Relaxed structures: RuAl(110) on LiYF4(112) (scheelite structure)

The metal film is strained to fit the substrate, and the learned potential PET-MAD placed it. DFT then relaxed the substrate's upper half and the film's two nearest planes, with the rest of the film rigid.

The substrate's slab alone (48 F, 12 Li and 12 Y atoms), relaxed in r2SCAN+rVV10:
72
Lattice="-7.2613 6.4623 0 -7.2613 -6.4623 0 0 0 27.7985" pbc="T T F"
F -8.459 0.809 5.5
F -1.198 0.809 5.5
F -10.982 -1.295 5.834
F -3.721 -1.295 5.834
F -12.896 1.029 5.938
F -5.635 1.029 5.938
F -7.106 -1.952 6.214
F -7.106 4.51 6.214
Li -12.624 -0.77 6.499
Li -5.363 -0.77 6.499
Y -7.234 -4.217 6.705
F -9.295 -3.234 6.669
Y -9.093 -0.933 6.69
Y -1.832 -0.933 6.69
Y -7.234 2.245 6.705
Li -10.995 2.269 6.659
Li -3.734 2.269 6.659
F -9.295 3.228 6.669
F -5.236 -3.502 7.533
F -5.236 2.961 7.533
F -10.359 0.779 7.56
F -3.098 0.779 7.56
F -7.612 -6.054 7.891
F -7.612 0.409 7.891
F -12.287 -1.01 8.483
F -5.026 -1.01 8.483
F -7.491 -3.393 8.804
F -9.491 -1.293 8.842
F -2.23 -1.293 8.842
F -7.491 3.07 8.804
F -10.683 2.619 9.544
F -3.422 2.619 9.544
Li -7.261 -6.119 9.683
Li -9.077 -2.888 9.684
Y -5.446 -2.888 9.684
Y -10.892 0.343 9.683
Li -7.261 0.343 9.683
Y -3.631 0.343 9.683
Li -9.077 3.574 9.684
Y -5.446 3.574 9.684
F -12.916 1.298 9.822
F -5.655 1.298 9.822
F -6.851 -1.254 10.524
F -6.851 5.208 10.524
F -8.849 0.845 10.564
F -1.588 0.845 10.564
F -11.314 -1.536 10.885
F -4.053 -1.536 10.885
F -8.731 -2.957 11.475
F -8.731 3.505 11.475
F -5.983 -3.327 11.805
F -11.105 0.954 11.833
F -3.844 0.954 11.833
F -5.983 3.136 11.805
F -7.048 -5.776 12.699
Y -9.108 -4.794 12.662
Y -7.251 -1.615 12.675
F -7.048 0.686 12.699
Li -12.607 1.647 12.708
Li -5.346 1.647 12.708
Y -9.108 1.669 12.662
Y -7.251 4.847 12.675
Li -10.983 -1.779 12.865
Li -3.722 -1.779 12.865
F -9.238 -0.597 13.152
F -1.977 -0.597 13.152
F -10.711 2.882 13.43
F -3.449 2.882 13.43
F -12.625 -1.256 13.534
F -5.363 -1.256 13.534
F -7.884 -3.357 13.866
F -7.884 3.106 13.866

The strained film alone (32 Al and 32 Ru atoms), relaxed in r2SCAN+rVV10:
64
Lattice="-7.2613 6.4623 0 -7.2613 -6.4623 0 0 0 27.7985" pbc="T T F"
Al -7.476 -3.575 16.032
Al -4.753 -2.767 16.032
Al -11.107 -0.344 16.032
Al -8.384 0.464 16.032
Al -5.661 1.272 16.032
Al -2.938 2.079 16.032
Al -9.291 4.503 16.032
Al -6.568 5.311 16.032
Ru -9.292 -1.96 16.051
Ru -6.569 -1.152 16.051
Ru -3.846 -0.344 16.051
Ru -1.123 0.464 16.051
Ru -12.922 1.271 16.051
Ru -10.199 2.079 16.051
Ru -7.476 2.887 16.051
Ru -4.753 3.695 16.051
Al -7.023 -5.595 18.205
Ru -8.838 -3.98 18.19
Ru -6.115 -3.172 18.19
Al -10.653 -2.364 18.205
Ru -3.392 -2.364 18.19
Al -7.93 -1.556 18.205
Ru -12.468 -0.749 18.19
Al -5.207 -0.749 18.205
Ru -9.745 0.059 18.19
Al -2.484 0.059 18.205
Ru -7.022 0.867 18.19
Al -11.561 1.675 18.205
Ru -4.299 1.675 18.19
Al -8.838 2.483 18.205
Al -6.115 3.29 18.205
Ru -7.93 4.906 18.19
Al -7.476 -3.575 20.329
Al -4.753 -2.768 20.329
Ru -9.292 -1.96 20.329
Ru -6.569 -1.152 20.329
Al -11.107 -0.344 20.329
Ru -3.846 -0.344 20.329
Al -8.384 0.464 20.329
Ru -1.123 0.463 20.329
Ru -12.922 1.271 20.329
Al -5.661 1.271 20.329
Ru -10.2 2.079 20.329
Al -2.938 2.079 20.329
Ru -7.477 2.887 20.329
Ru -4.754 3.695 20.329
Al -9.292 4.502 20.329
Al -6.569 5.31 20.329
Al -7.023 -5.595 22.434
Ru -8.838 -3.979 22.434
Ru -6.115 -3.172 22.434
Al -10.653 -2.364 22.434
Ru -3.392 -2.364 22.434
Al -7.93 -1.556 22.434
Ru -12.469 -0.748 22.434
Al -5.207 -0.748 22.434
Ru -9.746 0.06 22.434
Al -2.484 0.06 22.434
Ru -7.023 0.867 22.434
Al -11.561 1.675 22.434
Ru -4.3 1.675 22.434
Al -8.838 2.483 22.434
Al -6.115 3.291 22.434
Ru -7.93 4.906 22.434
